Relaxed crystal structures

K2PdBr3Cl (Amm2), relaxed in r2SCAN+rVV10:
{"group": "Amm2", "cell": {"a": 4.16, "b": 9.981, "c": 10.552}, "sites": [["K", "4d", 0, 0.2392, 0], ["Pd", "2b", 0.5, 0, 0.2498], ["Br", "2b", 0.5, 0, 0.4805], ["Br", "4e", 0.5, 0.2461, 0.25], ["Cl", "2b", 0.5, 0, 0.0282]]}

K2PdCl4 (I4/mmm), relaxed in r2SCAN+rVV10:
{"group": "I4/mmm", "cell": {"a": 6.972, "c": 8.087}, "sites": [["K", "4d", 0, 0.5, 0.25], ["Pd", "2a", 0, 0, 0], ["Cl", "8h", 0.2348, 0.2348, 0]]}

K2PdCl4 (C2/m), relaxed in r2SCAN+rVV10:
{"group": "C2/m", "cell": {"a": 10.823, "b": 6.883, "c": 5.173, "beta": 94.7}, "sites": [["K", "4i", 0.358, 0, 0.2518], ["Pd", "2a", 0, 0, 0], ["Cl", "8j", 0.1112, 0.2379, 0.2343]]}

K2PdBr4 (C2/m), relaxed in r2SCAN+rVV10:
{"group": "C2/m", "cell": {"a": 11.308, "b": 7.268, "c": 5.471, "beta": 95.93}, "sites": [["K", "4i", 0.3609, 0, 0.2421], ["Pd", "2a", 0, 0, 0], ["Br", "8j", 0.1139, 0.2381, 0.2399]]}

K2PdBr2Cl2 (C2), relaxed in r2SCAN+rVV10:
{"group": "C2", "cell": {"a": 11.129, "b": 7.075, "c": 5.323, "beta": 95.77}, "sites": [["K", "4c", 0.361, 0, 0.2446], ["Pd", "2a", 0, 0.0164, 0], ["Cl", "4c", 0.111, 0.2478, 0.2322], ["Br", "4c", 0.1142, 0.772, 0.2439]]}

K2PdBr2Cl2 (C2), relaxed in r2SCAN:
{"group": "C2", "cell": {"a": 11.327, "b": 7.128, "c": 5.421, "beta": 95.72}, "sites": [["K", "4c", 0.3601, 0, 0.2456], ["Pd", "2a", 0, 0.0164, 0], ["Cl", "4c", 0.1096, 0.247, 0.2261], ["Br", "4c", 0.113, 0.7729, 0.2382]]}
